Relaxed surfaces of Sc3ZrCo2Ga2 (Pn-3m)

Miller indices refer to the conventional cell with roughly a = 6.6 Å. A slab's termination, or an adsorbate's site, needn't be the most stable one. Unless it was free, the lattice is the bulk crystal's, which may come from another functional.

A (110) slab (12 Co, 12 Ga, 18 Sc and 6 Zr atoms, net moment 10 μB), relaxed in r2SCAN with the first 16 atoms held:
48
Lattice="6.5458 0 0 0 9.2572 0 0 0 26.5715" pbc="T T F"
Co 0 0 12.129
Ga 3.273 0 12.129
Sc 1.636 2.314 12.129
Sc 4.909 2.314 12.129
Co 0 4.629 12.129
Ga 3.273 4.629 12.129
Sc 1.636 6.943 12.129
Sc 4.909 6.943 12.129
Zr 1.636 0 14.443
Sc 4.909 0 14.443
Ga 0 2.314 14.443
Co 3.273 2.314 14.443
Sc 1.636 4.629 14.443
Zr 4.909 4.629 14.443
Ga 0 6.943 14.443
Co 3.273 6.943 14.443
Ga 3.271 0 7.508
Sc 1.612 2.307 7.463
Sc 4.934 2.321 7.463
Ga 3.274 4.629 7.508
Sc 1.612 6.95 7.463
Sc 4.934 6.936 7.463
Co 6.537 0 7.814
Co 0.009 4.629 7.814
Co 3.273 2.314 9.726
Co 3.273 6.943 9.726
Sc 1.632 0 9.835
Zr 4.929 0 9.834
Ga 0 2.314 9.772
Zr 1.617 4.629 9.834
Sc 4.913 4.629 9.835
Ga 0 6.943 9.772
Sc 1.639 2.333 16.75
Sc 4.907 2.296 16.75
Sc 1.639 6.924 16.75
Sc 4.907 6.962 16.75
Co 0.048 0 16.843
Ga 3.219 0 16.793
Ga 3.327 4.629 16.793
Co 6.498 4.629 16.843
Co 3.273 2.314 18.778
Co 3.273 6.943 18.778
Zr 4.857 0 19.052
Ga 0 2.314 19.109
Zr 1.689 4.629 19.052
Ga 0 6.943 19.109
Sc 1.689 0 19.162
Sc 4.857 4.629 19.162

A (111) slab (24 Co, 24 Ga, 36 Sc and 12 Zr atoms, net moment 13.7 μB), relaxed in r2SCAN with the first 40 atoms held:
96
Lattice="9.2572 0 0 0 16.0339 0 0 0 26.3377" pbc="T T F"
Ga 0 0 11.279
Ga 4.629 0 11.279
Ga 2.314 4.008 11.279
Ga 6.943 4.008 11.279
Ga 0 8.017 11.279
Ga 4.629 8.017 11.279
Ga 2.314 12.025 11.279
Ga 6.943 12.025 11.279
Sc 0 2.672 12.224
Zr 4.629 2.672 12.224
Sc 2.314 6.681 12.224
Sc 6.943 6.681 12.224
Zr 0 10.689 12.224
Sc 4.629 10.689 12.224
Sc 2.314 14.698 12.224
Sc 6.943 14.698 12.224
Co 2.314 1.336 13.169
Co 6.943 1.336 13.169
Co 0 5.345 13.169
Co 4.629 5.345 13.169
Co 2.314 9.353 13.169
Co 6.943 9.353 13.169
Co 0 13.362 13.169
Co 4.629 13.362 13.169
Zr 0 0 14.114
Sc 4.629 0 14.114
Sc 2.314 4.008 14.114
Sc 6.943 4.008 14.114
Sc 0 8.017 14.114
Zr 4.629 8.017 14.114
Sc 2.314 12.025 14.114
Sc 6.943 12.025 14.114
Ga 0 2.672 15.058
Ga 4.629 2.672 15.058
Ga 2.314 6.681 15.058
Ga 6.943 6.681 15.058
Ga 0 10.689 15.058
Ga 4.629 10.689 15.058
Ga 2.314 14.698 15.058
Ga 6.943 14.698 15.058
Ga 2.293 6.749 7.305
Ga 0.102 5.415 7.638
Ga 8.9 13.398 7.68
Ga 6.425 14.259 7.721
Sc 9.128 8.198 8.437
Sc 6.852 11.554 8.404
Zr 0.056 0.073 8.516
Sc 4.45 0.176 8.45
Sc 2.451 3.886 8.455
Sc 6.943 3.992 8.451
Zr 4.66 8.064 8.527
Sc 2.205 12.067 8.451
Co 0.034 2.773 9.533
Co 6.966 6.684 9.504
Co 4.627 2.663 9.638
Co 2.282 6.637 9.636
Co 4.595 10.582 9.6
Co 9.209 10.761 9.592
Co 2.295 14.721 9.558
Co 7.434 14.969 9.693
Zr 4.644 13.347 10.129
Sc 6.955 1.359 10.241
Sc 4.65 5.339 10.248
Sc 2.292 9.361 10.23
Sc 2.303 1.35 10.304
Sc 6.925 9.306 10.346
Zr 9.251 5.349 10.383
Sc 0 13.383 10.391
Sc 6.942 1.338 15.938
Sc 2.312 9.355 15.938
Sc 2.312 1.346 16.09
Zr 9.252 5.315 16.085
Sc 4.643 5.362 16.061
Sc 6.94 9.364 16.089
Zr 4.624 13.333 16.078
Sc 0.012 13.377 16.066
Co 2.32 4.014 16.723
Co 0.046 8.01 16.701
Co 6.949 12.027 16.723
Co 4.677 16.017 16.701
Co 9.209 0.024 16.787
Co 6.91 3.917 16.848
Co 4.578 8.041 16.784
Co 2.28 11.932 16.845
Zr 4.516 2.863 17.836
Zr 9.144 10.869 17.835
Sc 0.059 2.69 17.885
Sc 2.355 6.553 17.892
Sc 6.949 6.682 17.882
Sc 4.686 10.709 17.885
Sc 6.978 14.573 17.891
Sc 2.321 14.697 17.881
Ga 6.869 1.411 18.654
Ga 2.242 9.424 18.655
Ga 4.642 0.192 19.038
Ga 0.018 8.195 19.04

A (211) slab (16 Co, 16 Ga, 24 Sc and 8 Zr atoms, net moment 14.6 μB), relaxed in r2SCAN with the first 24 atoms held:
64
Lattice="9.2572 0 0 0 11.3377 0 0 0 25.6893" pbc="T T F"
Sc 2.314 0.945 11.508
Sc 6.943 0.945 11.508
Co 2.314 3.779 11.508
Co 6.943 3.779 11.508
Sc 2.314 6.614 11.508
Sc 6.943 6.614 11.508
Ga 2.314 9.448 11.508
Ga 6.943 9.448 11.508
Ga 0 1.89 12.845
Ga 4.629 1.89 12.845
Sc 0 4.724 12.845
Zr 4.629 4.724 12.845
Co 0 7.558 12.845
Co 4.629 7.558 12.845
Sc 0 10.393 12.845
Zr 4.629 10.393 12.845
Co 2.314 0 14.181
Co 6.943 0 14.181
Sc 2.314 2.834 14.181
Sc 6.943 2.834 14.181
Ga 2.314 5.669 14.181
Ga 6.943 5.669 14.181
Sc 2.314 8.503 14.181
Sc 6.943 8.503 14.181
Sc 0 1.108 7.533
Sc 0 6.773 7.566
Ga 0 9.627 7.685
Co 0 4.056 7.947
Ga 2.251 1.933 8.827
Ga 7.006 1.933 8.827
Sc 2.321 4.797 8.787
Sc 6.936 4.797 8.787
Sc 2.439 10.476 8.826
Sc 6.818 10.476 8.826
Co 2.099 7.584 9.07
Co 7.158 7.584 9.07
Co 0 0.087 10.039
Sc 4.629 2.738 10.113
Ga 4.629 5.634 10.088
Ga 0 5.739 10.126
Zr 0 2.938 10.228
Sc 4.629 8.444 10.167
Zr 0 8.556 10.232
Co 4.629 11.252 10.373
Co 0 3.836 15.307
Sc 4.629 6.572 15.431
Sc 4.629 0.894 15.471
Ga 4.629 9.42 15.522
Ga 0 9.491 15.548
Zr 0 1.053 15.57
Co 4.629 3.766 15.566
Zr 0 6.659 15.62
Co 2.51 7.47 16.59
Co 6.747 7.47 16.59
Ga 2.339 1.801 16.919
Ga 6.919 1.801 16.919
Sc 2.155 4.674 16.868
Sc 7.102 4.674 16.868
Sc 2.303 10.295 16.906
Sc 6.954 10.295 16.906
Co 4.629 11.081 17.758
Zr 4.629 2.793 18.008
Ga 4.629 5.57 18.009
Zr 4.629 8.396 18.05

A (321) slab (24 Co, 24 Ga, 36 Sc and 12 Zr atoms, net moment 23.9 μB), relaxed in r2SCAN with the first 32 atoms held:
96
Lattice="11.3377 0 0 3.7792 14.1406 0 0 0 24.6219" pbc="T T F"
Co 3.779 5.05 10.999
Sc 6.614 5.05 10.999
Ga 9.448 5.05 10.999
Sc 12.282 5.05 10.999
Ga 5.669 12.12 10.999
Sc 8.503 12.12 10.999
Co 11.338 12.12 10.999
Sc 14.172 12.12 10.999
Ga 1.89 2.525 11.874
Zr 4.724 2.525 11.874
Co 7.558 2.525 11.874
Zr 10.393 2.525 11.874
Co 3.779 9.595 11.874
Sc 6.614 9.595 11.874
Ga 9.448 9.595 11.874
Sc 12.282 9.595 11.874
Co 0 0 12.748
Sc 2.834 0 12.748
Ga 5.669 0 12.748
Sc 8.503 0 12.748
Ga 1.89 7.07 12.748
Sc 4.724 7.07 12.748
Co 7.558 7.07 12.748
Sc 10.393 7.07 12.748
Sc 2.834 4.545 13.623
Ga 5.669 4.545 13.623
Sc 8.503 4.545 13.623
Co 11.338 4.545 13.623
Zr 4.724 11.615 13.623
Co 7.558 11.615 13.623
Zr 10.393 11.615 13.623
Ga 13.227 11.615 13.623
Sc 12.357 8.064 7.544
Ga 1.96 0.71 7.633
Sc 4.753 0.992 7.563
Sc 10.511 1.091 7.6
Ga 9.559 7.789 7.612
Sc 6.772 8.292 7.607
Co 7.721 0.84 7.868
Co 3.984 7.951 7.891
Sc 10.558 5.33 8.346
Sc 4.831 5.577 8.338
Ga 9.581 12.719 8.305
Ga 2.012 5.647 8.368
Zr 6.734 12.402 8.398
Zr 12.392 12.666 8.404
Co 7.622 5.807 8.594
Co 3.903 12.827 8.626
Sc 10.262 10.11 9.133
Sc 2.716 3.03 9.159
Ga 5.616 3.04 9.169
Sc 8.437 3.045 9.229
Ga 13.164 10.114 9.178
Sc 4.661 10.17 9.171
Co 11.255 2.941 9.47
Co 7.484 10.05 9.49
Co 3.789 0.477 10.045
Co 11.365 7.54 10.014
Ga 9.472 0.54 10.114
Ga 5.701 7.616 10.076
Sc 0.969 0.488 10.196
Sc 6.637 0.531 10.165
Zr 2.887 7.625 10.168
Zr 8.528 7.557 10.186
Sc 6.604 2.033 14.438
Sc 2.814 9.103 14.422
Sc 0.932 1.989 14.462
Ga 9.448 2.015 14.502
Sc 8.465 9.046 14.451
Ga 5.641 9.071 14.546
Co 3.815 2.058 14.554
Co 11.327 9.119 14.597
Co 3.821 6.634 15.134
Co 11.42 13.705 15.162
Zr 6.66 6.531 15.405
Ga 9.489 6.544 15.437
Zr 12.385 6.555 15.441
Sc 14.211 13.627 15.404
Ga 5.704 13.585 15.452
Sc 8.627 13.636 15.483
Co 7.466 3.838 16.018
Co 3.746 10.866 16.007
Ga 1.746 3.979 16.315
Sc 10.265 4.023 16.304
Sc 4.6 4.287 16.286
Ga 9.342 10.993 16.254
Sc 6.538 11.064 16.302
Sc 12.147 11.315 16.282
Co 11.125 1.639 16.736
Co 7.35 8.652 16.713
Zr 2.841 1.549 16.946
Zr 8.405 1.377 16.956
Ga 5.61 1.814 17.045
Sc 4.597 8.366 17.019
Ga 13.144 8.815 16.978
Sc 10.346 8.582 17.068
